Relaxed surfaces of ThLa3Pd12S16 (Fm-3)

Miller indices refer to the conventional cell with roughly a = 13.5 Å. A slab's termination, or an adsorbate's site, needn't be the most stable one. Unless it was free, the lattice is the bulk crystal's, which may come from another functional.

A (211) slab with O added as an adsorbate (9 La, 1 O, 36 Pd, 48 S and 3 Th atoms), relaxed in RPBE with the first 60 atoms held:
97
Lattice="9.6826 0 0 0 23.7173 0 0 0 24.0783" pbc="T T F"
S 2.448 0.851 6.745
S 7.399 6.821 6.717
S 2.313 12.801 6.76
S 7.31 18.751 6.769
Pd 8.648 5.035 7.621
Pd 1.086 10.99 7.641
Pd 8.593 16.976 7.655
Pd 1.102 22.829 7.666
S 0.089 2.944 7.829
S 9.676 8.88 7.824
S 9.609 20.78 7.887
S 4.905 2.834 7.985
La 5.071 5.917 8.046
Pd 7.31 8.811 8.047
S 4.857 8.853 7.959
S 4.848 14.831 7.99
S 0.032 14.878 7.973
S 4.788 20.827 8.006
Pd 2.457 2.864 8.059
La 4.658 11.876 8.079
Pd 2.403 14.778 8.106
Pd 7.241 20.754 8.072
La 5.038 17.81 8.156
Th 4.579 0.004 8.284
Pd 1.012 6.905 8.64
Pd 8.707 1.015 8.671
Pd 8.674 12.861 8.669
Pd 0.941 18.8 8.677
S 2.456 5.009 9.201
S 7.273 10.947 9.207
S 7.199 22.893 9.218
S 2.368 16.9 9.286
S 7.249 4.838 9.487
S 2.475 10.798 9.511
S 7.254 16.717 9.561
S 2.421 22.668 9.604
Pd 3.7 8.863 10.145
Pd 6.027 2.927 10.183
Pd 6.026 14.788 10.157
Pd 3.681 20.776 10.225
S 4.888 6.897 10.723
Pd 7.311 6.905 10.724
Pd 2.414 12.865 10.749
S 9.667 0.991 10.815
La 0 3.953 10.789
S 0.015 6.915 10.763
La 0.034 9.886 10.752
S 4.825 12.831 10.765
S 0.032 12.884 10.768
Th 0 15.812 10.789
S 9.651 18.739 10.811
S 4.857 18.792 10.814
Pd 7.269 18.758 10.829
La 9.648 21.737 10.826
Pd 2.372 1.001 10.854
S 4.794 1.009 10.855
Pd 3.656 4.979 11.396
Pd 6.002 10.848 11.353
Pd 3.657 16.835 11.421
Pd 5.983 22.76 11.433
S 7.22 8.911 12.015
S 2.427 14.905 12.011
S 2.443 3.054 12.083
S 7.213 20.824 12.067
S 7.262 2.845 12.349
S 2.447 8.803 12.26
S 7.311 14.742 12.285
S 2.409 20.67 12.365
Pd 8.685 0.968 12.933
Pd 1.029 6.911 12.873
Pd 8.733 12.845 12.894
Pd 1.002 18.766 12.909
Pd 2.422 10.935 13.431
La 4.653 13.814 13.435
La 4.632 2 13.547
S 4.875 4.933 13.511
Pd 7.335 4.99 13.453
S 4.871 10.913 13.504
Pd 7.269 16.862 13.466
La 5.022 19.756 13.504
Pd 2.388 22.793 13.536
S 4.828 16.811 13.586
S 9.635 16.765 13.612
S 4.838 22.755 13.614
S 0.002 4.95 13.713
S 0.067 10.877 13.687
Pd 8.645 8.779 13.846
S 0.024 22.726 13.766
Th 4.848 7.884 13.857
Pd 1.075 14.673 13.905
Pd 8.595 20.63 13.943
Pd 1.084 2.857 13.956
S 7.488 6.984 14.746
S 2.338 12.903 14.779
S 7.364 18.827 14.823
S 2.305 1.061 14.867
O 3.878 7.913 15.477

A (211) slab with O added as an adsorbate (9 La, 1 O, 36 Pd, 48 S and 3 Th atoms), relaxed in RPBE with the first 60 atoms held:
97
Lattice="9.6826 0 0 0 23.7173 0 0 0 24.0783" pbc="T T F"
S 2.448 0.851 6.745
S 7.399 6.821 6.717
S 2.313 12.801 6.76
S 7.31 18.751 6.769
Pd 8.648 5.035 7.621
Pd 1.086 10.99 7.641
Pd 8.593 16.976 7.655
Pd 1.102 22.829 7.666
S 0.089 2.944 7.829
S 9.676 8.88 7.824
S 9.609 20.78 7.887
S 4.905 2.834 7.985
La 5.071 5.917 8.046
Pd 7.31 8.811 8.047
S 4.857 8.853 7.959
S 4.848 14.831 7.99
S 0.032 14.878 7.973
S 4.788 20.827 8.006
Pd 2.457 2.864 8.059
La 4.658 11.876 8.079
Pd 2.403 14.778 8.106
Pd 7.241 20.754 8.072
La 5.038 17.81 8.156
Th 4.579 0.004 8.284
Pd 1.012 6.905 8.64
Pd 8.707 1.015 8.671
Pd 8.674 12.861 8.669
Pd 0.941 18.8 8.677
S 2.456 5.009 9.201
S 7.273 10.947 9.207
S 7.199 22.893 9.218
S 2.368 16.9 9.286
S 7.249 4.838 9.487
S 2.475 10.798 9.511
S 7.254 16.717 9.561
S 2.421 22.668 9.604
Pd 3.7 8.863 10.145
Pd 6.027 2.927 10.183
Pd 6.026 14.788 10.157
Pd 3.681 20.776 10.225
S 4.888 6.897 10.723
Pd 7.311 6.905 10.724
Pd 2.414 12.865 10.749
S 9.667 0.991 10.815
La 0 3.953 10.789
S 0.015 6.915 10.763
La 0.034 9.886 10.752
S 4.825 12.831 10.765
S 0.032 12.884 10.768
Th 0 15.812 10.789
S 9.651 18.739 10.811
S 4.857 18.792 10.814
Pd 7.269 18.758 10.829
La 9.648 21.737 10.826
Pd 2.372 1.001 10.854
S 4.794 1.009 10.855
Pd 3.656 4.979 11.396
Pd 6.002 10.848 11.353
Pd 3.657 16.835 11.421
Pd 5.983 22.76 11.433
S 7.164 8.889 12.025
S 2.428 14.904 12.019
S 2.456 3.05 12.094
S 2.395 8.933 12.124
S 7.212 20.822 12.07
S 7.298 14.744 12.286
S 7.288 2.855 12.35
S 2.409 20.669 12.369
Pd 1.242 6.946 12.824
Pd 8.702 0.979 12.937
Pd 8.711 12.858 12.89
Pd 1.002 18.764 12.91
Pd 7.364 5.021 13.411
Pd 2.395 10.951 13.44
La 4.642 13.777 13.434
La 4.643 1.937 13.541
S 4.961 4.857 13.487
S 4.832 10.836 13.53
Pd 7.269 16.857 13.469
La 5.023 19.732 13.503
Pd 2.383 22.792 13.542
Th 4.596 7.693 13.569
S 4.828 16.789 13.588
S 9.637 16.759 13.61
S 4.837 22.731 13.619
S 0.057 5.01 13.675
S 0.022 10.889 13.697
S 0.021 22.725 13.77
Pd 8.528 8.831 13.873
Pd 1.072 14.669 13.917
Pd 8.596 20.626 13.945
Pd 1.116 2.901 13.97
O 2.855 7.156 14.378
S 7.266 7.041 14.697
S 2.335 12.9 14.815
S 7.367 18.822 14.828
S 2.299 1.072 14.869

A (211) slab (9 La, 36 Pd, 48 S and 3 Th atoms), relaxed in RPBE with the first 60 atoms held:
96
Lattice="9.6826 0 0 0 23.7173 0 0 0 24.0783" pbc="T T F"
S 2.448 0.851 6.745
S 7.399 6.821 6.717
S 2.313 12.801 6.76
S 7.31 18.751 6.769
Pd 8.648 5.035 7.621
Pd 1.086 10.99 7.641
Pd 8.593 16.976 7.655
Pd 1.102 22.829 7.666
S 0.089 2.944 7.829
S 9.676 8.88 7.824
S 9.609 20.78 7.887
S 4.905 2.834 7.985
La 5.071 5.917 8.046
Pd 7.31 8.811 8.047
S 4.857 8.853 7.959
S 4.848 14.831 7.99
S 0.032 14.878 7.973
S 4.788 20.827 8.006
Pd 2.457 2.864 8.059
La 4.658 11.876 8.079
Pd 2.403 14.778 8.106
Pd 7.241 20.754 8.072
La 5.038 17.81 8.156
Th 4.579 0.004 8.284
Pd 1.012 6.905 8.64
Pd 8.707 1.015 8.671
Pd 8.674 12.861 8.669
Pd 0.941 18.8 8.677
S 2.456 5.009 9.201
S 7.273 10.947 9.207
S 7.199 22.893 9.218
S 2.368 16.9 9.286
S 7.249 4.838 9.487
S 2.475 10.798 9.511
S 7.254 16.717 9.561
S 2.421 22.668 9.604
Pd 3.7 8.863 10.145
Pd 6.027 2.927 10.183
Pd 6.026 14.788 10.157
Pd 3.681 20.776 10.225
S 4.888 6.897 10.723
Pd 7.311 6.905 10.724
Pd 2.414 12.865 10.749
S 9.667 0.991 10.815
La 0 3.953 10.789
S 0.015 6.915 10.763
La 0.034 9.886 10.752
S 4.825 12.831 10.765
S 0.032 12.884 10.768
Th 0 15.812 10.789
S 9.651 18.739 10.811
S 4.857 18.792 10.814
Pd 7.269 18.758 10.829
La 9.648 21.737 10.826
Pd 2.372 1.001 10.854
S 4.794 1.009 10.855
Pd 3.656 4.979 11.396
Pd 6.002 10.848 11.353
Pd 3.657 16.835 11.421
Pd 5.983 22.76 11.433
S 7.263 8.954 11.973
S 2.428 14.907 12.015
S 2.434 3.069 12.09
S 7.21 20.826 12.066
S 7.314 14.725 12.294
S 7.227 2.902 12.379
S 2.481 8.735 12.36
S 2.408 20.68 12.374
Pd 8.675 1.009 12.94
Pd 0.967 6.9 12.91
Pd 8.747 12.83 12.904
Pd 1.002 18.768 12.911
Th 5.1 7.907 13.294
La 4.647 13.817 13.422
La 4.611 1.993 13.53
Pd 7.225 5.046 13.522
Pd 2.439 10.872 13.506
Pd 7.279 16.848 13.471
La 5.025 19.75 13.499
Pd 2.37 22.817 13.532
S 4.776 5.075 13.592
S 4.893 10.799 13.572
S 9.65 16.749 13.607
S 4.834 16.793 13.588
S 4.824 22.772 13.618
S 0.072 10.847 13.697
S 9.591 4.969 13.756
S 0.003 22.748 13.757
Pd 8.57 8.802 13.918
Pd 1.092 14.653 13.923
Pd 8.591 20.639 13.941
Pd 1.035 2.88 13.957
S 7.227 7.061 14.839
S 2.374 12.878 14.808
S 7.368 18.825 14.82
S 2.282 1.093 14.861

A (211) slab with CO added as an adsorbate (1 C, 9 La, 1 O, 36 Pd, 48 S and 3 Th atoms), relaxed in RPBE with the first 60 atoms held:
98
Lattice="9.6826 0 0 0 23.7173 0 0 0 24.0783" pbc="T T F"
S 2.448 0.851 6.745
S 7.399 6.821 6.717
S 2.313 12.801 6.76
S 7.31 18.751 6.769
Pd 8.648 5.035 7.621
Pd 1.086 10.99 7.641
Pd 8.593 16.976 7.655
Pd 1.102 22.829 7.666
S 0.089 2.944 7.829
S 9.676 8.88 7.824
S 9.609 20.78 7.887
S 4.905 2.834 7.985
La 5.071 5.917 8.046
Pd 7.31 8.811 8.047
S 4.857 8.853 7.959
S 4.848 14.831 7.99
S 0.032 14.878 7.973
S 4.788 20.827 8.006
Pd 2.457 2.864 8.059
La 4.658 11.876 8.079
Pd 2.403 14.778 8.106
Pd 7.241 20.754 8.072
La 5.038 17.81 8.156
Th 4.579 0.004 8.284
Pd 1.012 6.905 8.64
Pd 8.707 1.015 8.671
Pd 8.674 12.861 8.669
Pd 0.941 18.8 8.677
S 2.456 5.009 9.201
S 7.273 10.947 9.207
S 7.199 22.893 9.218
S 2.368 16.9 9.286
S 7.249 4.838 9.487
S 2.475 10.798 9.511
S 7.254 16.717 9.561
S 2.421 22.668 9.604
Pd 3.7 8.863 10.145
Pd 6.027 2.927 10.183
Pd 6.026 14.788 10.157
Pd 3.681 20.776 10.225
S 4.888 6.897 10.723
Pd 7.311 6.905 10.724
Pd 2.414 12.865 10.749
S 9.667 0.991 10.815
La 0 3.953 10.789
S 0.015 6.915 10.763
La 0.034 9.886 10.752
S 4.825 12.831 10.765
S 0.032 12.884 10.768
Th 0 15.812 10.789
S 9.651 18.739 10.811
S 4.857 18.792 10.814
Pd 7.269 18.758 10.829
La 9.648 21.737 10.826
Pd 2.372 1.001 10.854
S 4.794 1.009 10.855
Pd 3.656 4.979 11.396
Pd 6.002 10.848 11.353
Pd 3.657 16.835 11.421
Pd 5.983 22.76 11.433
S 7.266 8.95 11.986
S 2.431 3.067 12.091
S 2.444 14.915 12.051
S 7.21 20.829 12.065
S 7.295 14.76 12.268
S 7.226 2.89 12.371
S 2.487 8.712 12.361
S 2.408 20.689 12.369
Pd 8.672 1.002 12.937
Pd 0.965 6.879 12.911
Pd 1.007 18.782 12.911
Pd 8.704 12.858 13.049
Th 5.106 7.898 13.303
La 4.663 13.812 13.437
Pd 7.261 16.875 13.448
La 4.613 1.995 13.532
Pd 7.211 5.024 13.526
Pd 2.458 10.83 13.538
La 5.021 19.767 13.5
Pd 2.374 22.821 13.533
S 4.767 5.064 13.591
S 0.08 10.749 13.617
S 4.906 10.785 13.572
S 4.82 16.811 13.574
S 9.634 16.755 13.565
S 4.828 22.777 13.62
S 9.583 4.954 13.753
S 0.009 22.751 13.761
Pd 8.564 8.728 13.945
Pd 8.591 20.649 13.939
Pd 1.035 2.872 13.959
Pd 1.017 14.572 14.001
S 7.363 18.838 14.814
S 2.287 1.092 14.865
S 7.202 7.015 14.864
S 2.471 12.816 14.863
C 9.09 13.75 14.892
O 8.476 13.711 15.892

A (211) slab with CO added as an adsorbate (1 C, 9 La, 1 O, 36 Pd, 48 S and 3 Th atoms), relaxed in RPBE with the first 60 atoms held:
98
Lattice="9.6826 0 0 0 23.7173 0 0 0 24.0783" pbc="T T F"
S 2.448 0.851 6.745
S 7.399 6.821 6.717
S 2.313 12.801 6.76
S 7.31 18.751 6.769
Pd 8.648 5.035 7.621
Pd 1.086 10.99 7.641
Pd 8.593 16.976 7.655
Pd 1.102 22.829 7.666
S 0.089 2.944 7.829
S 9.676 8.88 7.824
S 9.609 20.78 7.887
S 4.905 2.834 7.985
La 5.071 5.917 8.046
Pd 7.31 8.811 8.047
S 4.857 8.853 7.959
S 4.848 14.831 7.99
S 0.032 14.878 7.973
S 4.788 20.827 8.006
Pd 2.457 2.864 8.059
La 4.658 11.876 8.079
Pd 2.403 14.778 8.106
Pd 7.241 20.754 8.072
La 5.038 17.81 8.156
Th 4.579 0.004 8.284
Pd 1.012 6.905 8.64
Pd 8.707 1.015 8.671
Pd 8.674 12.861 8.669
Pd 0.941 18.8 8.677
S 2.456 5.009 9.201
S 7.273 10.947 9.207
S 7.199 22.893 9.218
S 2.368 16.9 9.286
S 7.249 4.838 9.487
S 2.475 10.798 9.511
S 7.254 16.717 9.561
S 2.421 22.668 9.604
Pd 3.7 8.863 10.145
Pd 6.027 2.927 10.183
Pd 6.026 14.788 10.157
Pd 3.681 20.776 10.225
S 4.888 6.897 10.723
Pd 7.311 6.905 10.724
Pd 2.414 12.865 10.749
S 9.667 0.991 10.815
La 0 3.953 10.789
S 0.015 6.915 10.763
La 0.034 9.886 10.752
S 4.825 12.831 10.765
S 0.032 12.884 10.768
Th 0 15.812 10.789
S 9.651 18.739 10.811
S 4.857 18.792 10.814
Pd 7.269 18.758 10.829
La 9.648 21.737 10.826
Pd 2.372 1.001 10.854
S 4.794 1.009 10.855
Pd 3.656 4.979 11.396
Pd 6.002 10.848 11.353
Pd 3.657 16.835 11.421
Pd 5.983 22.76 11.433
S 2.429 14.912 12.015
S 2.432 3.065 12.091
S 7.282 8.934 12.071
S 7.211 20.825 12.067
S 2.462 8.728 12.347
S 7.293 14.768 12.282
S 7.228 2.902 12.376
S 2.407 20.679 12.372
Pd 8.678 1.011 12.944
Pd 1.051 6.814 12.863
Pd 8.705 12.896 12.889
Pd 1 18.769 12.912
Th 5.034 7.891 13.278
La 4.643 13.833 13.422
La 4.61 1.985 13.53
Pd 7.205 5.032 13.527
Pd 2.44 10.873 13.507
Pd 7.267 16.87 13.479
La 5.022 19.753 13.499
Pd 2.373 22.812 13.533
S 4.76 5.058 13.593
S 4.885 10.8 13.561
S 0.055 10.892 13.578
S 4.822 16.803 13.597
S 9.642 16.754 13.61
S 4.826 22.77 13.617
S 9.59 4.948 13.753
S 0.006 22.748 13.757
Pd 1.088 14.661 13.924
Pd 8.588 20.645 13.945
Pd 1.036 2.862 13.962
Pd 8.531 8.807 14.151
S 2.374 12.878 14.804
S 7.362 18.841 14.835
S 2.287 1.083 14.867
S 7.063 6.989 14.912
C 9.512 8.665 15.793
O 0.388 8.56 16.79

A (211) slab with CO added as an adsorbate (1 C, 9 La, 1 O, 36 Pd, 48 S and 3 Th atoms), relaxed in RPBE with the first 60 atoms held:
98
Lattice="9.6826 0 0 0 23.7173 0 0 0 24.0783" pbc="T T F"
S 2.448 0.851 6.745
S 7.399 6.821 6.717
S 2.313 12.801 6.76
S 7.31 18.751 6.769
Pd 8.648 5.035 7.621
Pd 1.086 10.99 7.641
Pd 8.593 16.976 7.655
Pd 1.102 22.829 7.666
S 0.089 2.944 7.829
S 9.676 8.88 7.824
S 9.609 20.78 7.887
S 4.905 2.834 7.985
La 5.071 5.917 8.046
Pd 7.31 8.811 8.047
S 4.857 8.853 7.959
S 4.848 14.831 7.99
S 0.032 14.878 7.973
S 4.788 20.827 8.006
Pd 2.457 2.864 8.059
La 4.658 11.876 8.079
Pd 2.403 14.778 8.106
Pd 7.241 20.754 8.072
La 5.038 17.81 8.156
Th 4.579 0.004 8.284
Pd 1.012 6.905 8.64
Pd 8.707 1.015 8.671
Pd 8.674 12.861 8.669
Pd 0.941 18.8 8.677
S 2.456 5.009 9.201
S 7.273 10.947 9.207
S 7.199 22.893 9.218
S 2.368 16.9 9.286
S 7.249 4.838 9.487
S 2.475 10.798 9.511
S 7.254 16.717 9.561
S 2.421 22.668 9.604
Pd 3.7 8.863 10.145
Pd 6.027 2.927 10.183
Pd 6.026 14.788 10.157
Pd 3.681 20.776 10.225
S 4.888 6.897 10.723
Pd 7.311 6.905 10.724
Pd 2.414 12.865 10.749
S 9.667 0.991 10.815
La 0 3.953 10.789
S 0.015 6.915 10.763
La 0.034 9.886 10.752
S 4.825 12.831 10.765
S 0.032 12.884 10.768
Th 0 15.812 10.789
S 9.651 18.739 10.811
S 4.857 18.792 10.814
Pd 7.269 18.758 10.829
La 9.648 21.737 10.826
Pd 2.372 1.001 10.854
S 4.794 1.009 10.855
Pd 3.656 4.979 11.396
Pd 6.002 10.848 11.353
Pd 3.657 16.835 11.421
Pd 5.983 22.76 11.433
S 7.265 8.961 11.968
S 2.427 14.907 12.016
S 7.21 20.823 12.068
S 2.407 3.048 12.166
S 2.505 8.773 12.348
S 7.315 14.724 12.293
S 7.236 2.891 12.364
S 2.408 20.682 12.37
Pd 8.602 0.936 12.896
Pd 1.012 6.958 12.891
Pd 8.748 12.831 12.903
Pd 0.998 18.773 12.915
Th 5.112 7.923 13.294
La 4.649 13.819 13.422
La 4.661 1.986 13.515
Pd 7.216 5.043 13.515
Pd 2.453 10.892 13.514
Pd 7.279 16.845 13.472
La 5.026 19.743 13.499
Pd 2.396 22.801 13.543
S 9.605 5.008 13.638
S 4.78 5.08 13.583
S 4.908 10.809 13.582
S 9.65 16.75 13.607
S 4.833 16.792 13.587
S 4.84 22.759 13.621
S 0.082 10.85 13.691
S 0.011 22.731 13.749
Pd 8.583 8.802 13.914
Pd 1.095 14.658 13.927
Pd 8.593 20.625 13.945
Pd 1.088 2.886 14.18
S 7.233 7.054 14.83
S 2.379 12.892 14.822
S 7.366 18.818 14.823
S 2.451 1.009 14.963
C 0.074 2.719 15.794
O 9.16 2.6 16.768
